Relaxed structures from a DFT study of the ligand transfer F* + Si(CH3)3(NMe2) → NMe2* + SiF(CH3)3, which hands NMe2 to a top Al atom (originally bonded to 3 O and 3 F) on fluorinated α-Al2O3(0001), with 15.3 F per nm²

They can include metastable forms and reference structures, such as a clean host or a free molecule. Learned potentials proposed many of the starting structures, and made any amorphous part.

A slab (Al42C5F42H15NO42Si), relaxed in r2SCAN+rVV10 with the first 28 atoms held:
148
Lattice="12.5758 0 0 -6.2879 10.891 0 0 0 25" pbc="T T F"
F 10.91 0.639 6
F 1.387 1.123 6.001
F 3.873 1.349 6.001
F 6.419 2.195 6.001
F 9.472 2.679 6
F -0.618 2.905 6
F 1.928 3.751 6
F 4.981 4.235 6
F 7.466 4.461 6
F -2.563 5.307 6
F 0.489 5.791 6
F 2.975 6.017 6
F 5.521 6.863 6
F -4.002 7.347 6
F -1.516 7.573 6
F 1.03 8.419 6.001
F 4.082 8.903 6
F 6.568 9.129 6
F -3.462 9.975 6
F -0.409 10.459 6
F 2.077 10.684 6
Al 5.391 1.038 6.824
Al 0.899 2.593 6.824
Al 8.984 4.149 6.824
Al 4.492 5.705 6.824
Al 0.001 7.261 6.824
Al -4.491 8.817 6.824
Al 3.594 10.373 6.824
Al 2.695 0.518 7.153
Al 10.781 2.074 7.153
Al 6.289 3.63 7.152
Al 1.797 5.186 7.152
Al -2.694 6.742 7.152
Al 5.39 8.299 7.153
Al 0.899 9.854 7.152
O 4.281 0.076 8.065
O 6.779 0.556 8.066
O 9.605 0.924 8.066
O -0.212 1.632 8.067
O 2.287 2.112 8.066
O 5.114 2.48 8.066
O 7.873 3.188 8.066
O 10.371 3.668 8.065
O 0.622 4.036 8.066
O 3.382 4.744 8.066
O 5.88 5.223 8.066
O 8.706 5.591 8.066
O -1.11 6.3 8.066
O 1.388 6.779 8.066
O 4.215 7.147 8.065
O 6.974 7.855 8.066
O -3.103 8.335 8.065
O -0.276 8.703 8.065
O 2.483 9.411 8.065
O 4.982 9.892 8.068
O -4.768 10.259 8.067
Al 0.001 0 8.891
Al 8.087 1.556 8.881
Al 3.594 3.111 8.88
Al -0.898 4.668 8.88
Al 7.186 6.224 8.88
Al 2.696 7.779 8.88
Al -1.796 9.334 8.879
Al 5.392 1.037 9.424
Al 0.898 2.593 9.425
Al 8.983 4.15 9.424
Al 4.491 5.704 9.425
Al 0.001 7.261 9.425
Al -4.492 8.818 9.426
Al 3.595 10.372 9.426
O 8.362 0.113 10.242
O 11.188 0.481 10.246
O 1.111 0.962 10.243
O 3.871 1.669 10.238
O 6.697 2.038 10.243
O 9.196 2.517 10.24
O -0.622 3.228 10.239
O 2.205 3.594 10.242
O 4.705 4.073 10.243
O 7.463 4.779 10.242
O -2.287 5.152 10.24
O 0.214 5.629 10.242
O 2.971 6.334 10.242
O 5.799 6.705 10.24
O 8.298 7.185 10.242
O -1.519 7.892 10.242
O 1.307 8.261 10.241
O 3.806 8.737 10.239
O 6.565 9.448 10.244
O -3.18 9.817 10.237
O -0.683 10.297 10.241
Al 2.696 0.519 11.153
Al 10.781 2.075 11.156
Al 6.288 3.629 11.163
Al 1.796 5.185 11.163
Al -2.695 6.743 11.162
Al 5.39 8.297 11.159
Al 0.899 9.853 11.161
Al 0.001 0.001 11.501
Al 8.086 1.556 11.476
Al 3.593 3.112 11.475
Al -0.899 4.669 11.474
Al 7.187 6.222 11.475
Al 2.695 7.777 11.475
Al -1.796 9.336 11.474
F 7.059 0.4 12.313
F 9.602 1.245 12.311
F -0.482 1.485 12.303
F 2.564 1.955 12.306
F 5.107 2.797 12.311
F 7.599 3.023 12.312
F -1.933 3.517 12.304
F 0.614 4.352 12.312
F 3.106 4.578 12.313
F 6.158 5.068 12.312
F 8.701 5.912 12.312
F -1.385 6.137 12.311
F 1.667 6.623 12.312
F 4.209 7.463 12.31
F 6.7 7.689 12.309
F -2.827 8.184 12.311
F -0.282 9.022 12.311
F 2.208 9.246 12.306
F 5.25 9.728 12.304
F -4.757 10.564 12.293
F -2.278 10.807 12.308
H 3.57 10.291 14.151
H -4.827 9.178 14.426
H 2.195 0.546 14.58
H 11.083 2.358 14.553
H 6.151 8.714 15.014
H 1.098 1.819 15.116
N -6.014 10.775 15.103
C 6.992 9.387 15.19
C 3.69 10.133 15.222
C 1.4 0.786 15.292
H 3.849 9.065 15.39
C 10.998 2.103 15.61
H 2.746 10.398 15.707
Si 11.356 0.295 15.911
H 9.978 2.336 15.926
H -0.907 2.757 16.171
H -5.142 9.138 16.168
H 1.839 0.72 16.302
C 5.188 10.888 17.76
H 5.373 9.835 17.986
H -0.29 0.579 18.208
H 10.55 0.281 18.267

A slab (Al42C5F42H15NO42Si), relaxed in r2SCAN+rVV10 with the first 28 atoms held:
148
Lattice="12.5758 0 0 -6.2879 10.891 0 0 0 25" pbc="T T F"
F 10.91 0.639 6
F 1.387 1.123 6.001
F 3.873 1.349 6.001
F 6.419 2.195 6.001
F 9.472 2.679 6
F -0.618 2.905 6
F 1.928 3.751 6
F 4.981 4.235 6
F 7.466 4.461 6
F -2.563 5.307 6
F 0.489 5.791 6
F 2.975 6.017 6
F 5.521 6.863 6
F -4.002 7.347 6
F -1.516 7.573 6
F 1.03 8.419 6.001
F 4.082 8.903 6
F 6.568 9.129 6
F -3.462 9.975 6
F -0.409 10.459 6
F 2.077 10.684 6
Al 5.391 1.038 6.824
Al 0.899 2.593 6.824
Al 8.984 4.149 6.824
Al 4.492 5.705 6.824
Al 0.001 7.261 6.824
Al -4.491 8.817 6.824
Al 3.594 10.373 6.824
Al 2.695 0.518 7.153
Al 10.781 2.074 7.153
Al 6.289 3.631 7.152
Al 1.797 5.186 7.152
Al -2.694 6.742 7.152
Al 5.39 8.299 7.153
Al 0.899 9.854 7.152
O 4.281 0.076 8.065
O 6.779 0.556 8.066
O 9.605 0.924 8.066
O -0.212 1.632 8.068
O 2.287 2.112 8.066
O 5.114 2.48 8.065
O 7.873 3.188 8.066
O 10.371 3.668 8.065
O 0.622 4.036 8.065
O 3.382 4.743 8.065
O 5.88 5.223 8.066
O 8.706 5.592 8.066
O -1.11 6.3 8.066
O 1.388 6.779 8.065
O 4.215 7.147 8.066
O 6.974 7.855 8.066
O -3.103 8.335 8.065
O -0.277 8.703 8.066
O 2.483 9.412 8.065
O 4.982 9.892 8.068
O -4.768 10.259 8.068
Al 0.001 0 8.892
Al 8.086 1.556 8.88
Al 3.594 3.111 8.88
Al -0.897 4.668 8.879
Al 7.186 6.224 8.88
Al 2.695 7.78 8.88
Al -1.797 9.335 8.88
Al 5.392 1.037 9.424
Al 0.898 2.592 9.426
Al 8.984 4.15 9.425
Al 4.491 5.704 9.425
Al 0 7.261 9.425
Al -4.492 8.818 9.426
Al 3.596 10.372 9.426
O 8.363 0.113 10.242
O 11.188 0.481 10.247
O 1.111 0.962 10.244
O 3.872 1.669 10.239
O 6.698 2.038 10.242
O 9.197 2.518 10.24
O -0.622 3.228 10.239
O 2.205 3.594 10.241
O 4.706 4.073 10.242
O 7.464 4.78 10.242
O -2.286 5.152 10.241
O 0.214 5.629 10.242
O 2.971 6.334 10.241
O 5.799 6.705 10.24
O 8.298 7.185 10.242
O -1.519 7.892 10.243
O 1.307 8.261 10.24
O 3.806 8.737 10.239
O 6.566 9.448 10.244
O -3.18 9.817 10.237
O -0.682 10.297 10.242
Al 2.697 0.519 11.153
Al 10.782 2.076 11.156
Al 6.289 3.63 11.162
Al 1.797 5.185 11.162
Al -2.695 6.744 11.162
Al 5.39 8.297 11.158
Al 0.9 9.854 11.161
Al 0.001 0 11.502
Al 8.086 1.556 11.475
Al 3.594 3.111 11.474
Al -0.899 4.671 11.474
Al 7.187 6.223 11.474
Al 2.696 7.776 11.474
Al -1.794 9.337 11.475
F 7.062 0.4 12.313
F 9.602 1.248 12.31
F -0.483 1.485 12.305
F 2.565 1.955 12.306
F 5.108 2.798 12.31
F 7.599 3.024 12.311
F -1.932 3.517 12.305
F 0.614 4.353 12.311
F 3.106 4.578 12.312
F 6.159 5.068 12.311
F 8.701 5.912 12.311
F -1.384 6.139 12.31
F 1.667 6.623 12.311
F 4.209 7.462 12.309
F 6.699 7.689 12.309
F -2.826 8.184 12.311
F -0.281 9.023 12.312
F 2.208 9.245 12.305
F 5.248 9.727 12.302
F -4.756 10.563 12.293
F -2.278 10.807 12.308
H 3.521 10.387 14.104
H -4.851 9.175 14.444
H 2.174 0.535 14.591
H 11.087 2.398 14.589
H 1.059 1.828 15.037
H 6.132 8.716 15.049
N -6.047 10.782 15.088
C 6.969 9.399 15.206
C 3.643 10.175 15.165
C 1.359 0.805 15.269
H 3.796 9.1 15.28
C 10.989 2.117 15.639
H 2.701 10.421 15.663
Si 11.319 0.297 15.894
H 9.969 2.355 15.951
H -0.912 2.746 16.224
H -5.161 9.174 16.189
H 1.77 0.789 16.293
C 5.14 10.83 17.733
H 5.277 9.762 17.923
H 12.266 0.466 18.195
H 10.518 0.249 18.252

A slab (Al42C2F41H6NO42), relaxed in r2SCAN+rVV10 with the first 28 atoms held:
134
Lattice="12.5758 0 0 -6.2879 10.891 0 0 0 25" pbc="T T F"
F 10.91 0.639 6
F 1.387 1.123 6.001
F 3.873 1.349 6.001
F 6.419 2.195 6.001
F 9.472 2.679 6
F -0.618 2.905 6
F 1.928 3.751 6
F 4.981 4.235 6
F 7.466 4.461 6
F -2.563 5.307 6
F 0.489 5.791 6
F 2.975 6.017 6
F 5.521 6.863 6
F -4.002 7.347 6
F -1.516 7.573 6
F 1.03 8.419 6.001
F 4.082 8.903 6
F 6.568 9.129 6
F -3.462 9.975 6
F -0.409 10.459 6
F 2.077 10.684 6
Al 5.391 1.038 6.824
Al 0.899 2.593 6.824
Al 8.984 4.149 6.824
Al 4.492 5.705 6.824
Al 0.001 7.261 6.824
Al -4.491 8.817 6.824
Al 3.594 10.373 6.824
Al 6.285 3.63 7.148
Al 1.801 5.182 7.148
Al -2.691 6.743 7.146
Al 0.896 9.856 7.145
Al 2.674 0.513 7.166
Al 10.801 2.057 7.16
Al 5.397 8.324 7.162
O 9.572 0.936 8.043
O 2.309 2.133 8.04
O 6.986 7.824 8.038
O 4.278 0.077 8.073
O 6.766 0.555 8.065
O -0.2 1.632 8.081
O 5.119 2.484 8.07
O 7.863 3.198 8.065
O 10.369 3.666 8.072
O 0.632 4.046 8.06
O 3.39 4.752 8.07
O 5.88 5.226 8.077
O 8.716 5.588 8.073
O -1.111 6.293 8.075
O 1.387 6.777 8.068
O 4.223 7.152 8.082
O -3.092 8.32 8.07
O -0.28 8.697 8.07
O 2.464 9.413 8.056
O 4.972 9.897 8.089
O -4.764 10.244 8.086
Al 8.061 1.56 8.863
Al 3.598 3.114 8.876
Al -0.883 4.653 8.868
Al 7.195 6.224 8.857
Al 2.686 7.789 8.862
Al -1.799 9.337 8.877
Al 0.016 0.001 9.134
Al 5.377 1.035 9.429
Al 0.927 2.564 9.402
Al 8.979 4.157 9.407
Al 4.498 5.706 9.428
Al -0.002 7.25 9.429
Al -4.486 8.812 9.399
Al 3.588 10.411 9.387
O 8.343 0.116 10.233
O 11.13 0.497 10.207
O 1.164 1.005 10.216
O 9.166 2.531 10.222
O -0.604 3.206 10.219
O 2.219 3.603 10.235
O 7.459 4.778 10.242
O 2.982 6.342 10.248
O 3.757 8.77 10.216
O 6.596 9.351 10.195
O -0.684 10.29 10.244
O 3.871 1.67 10.25
O 6.688 2.035 10.252
O 4.716 4.081 10.254
O -2.285 5.11 10.277
O 0.217 5.617 10.255
O 5.812 6.729 10.286
O 8.316 7.169 10.258
O -1.513 7.874 10.267
O 1.299 8.251 10.252
O -3.185 9.798 10.255
Al 10.75 2.023 10.97
Al 5.341 8.406 10.969
Al 2.605 0.511 11.125
Al 6.285 3.623 11.165
Al 1.816 5.177 11.155
Al -2.669 6.718 11.17
Al 0.899 9.85 11.156
Al 7.21 6.208 11.441
Al 8.097 1.544 11.47
Al 3.587 3.084 11.472
Al -0.872 4.61 11.472
Al 2.7 7.773 11.468
Al -1.801 9.348 11.47
F 4.277 7.507 12.248
F 7.085 0.394 12.329
F 9.662 1.226 12.258
F 2.546 1.934 12.323
F 5.109 2.81 12.327
F 7.613 3.017 12.313
F -1.722 3.294 12.32
F 0.648 4.339 12.314
F 3.12 4.561 12.317
F 6.186 5.096 12.33
F 8.7 5.906 12.329
F -1.395 6.055 12.344
F 1.704 6.613 12.33
F -2.815 8.171 12.338
F -0.287 9.035 12.321
F 2.218 9.235 12.316
F -2.3 10.812 12.3
F 5.366 9.638 12.433
F -4.689 10.459 12.445
F 6.867 7.746 12.462
Al 6.864 9.373 13.251
N 7.058 9.302 14.978
H -4.087 10.845 15.084
H 5.686 7.717 15.209
C -4.621 10.154 15.739
C 6.341 8.353 15.81
H -3.873 9.558 16.278
H 7.033 7.697 16.353
H -5.171 10.748 16.48
H 5.715 8.866 16.551
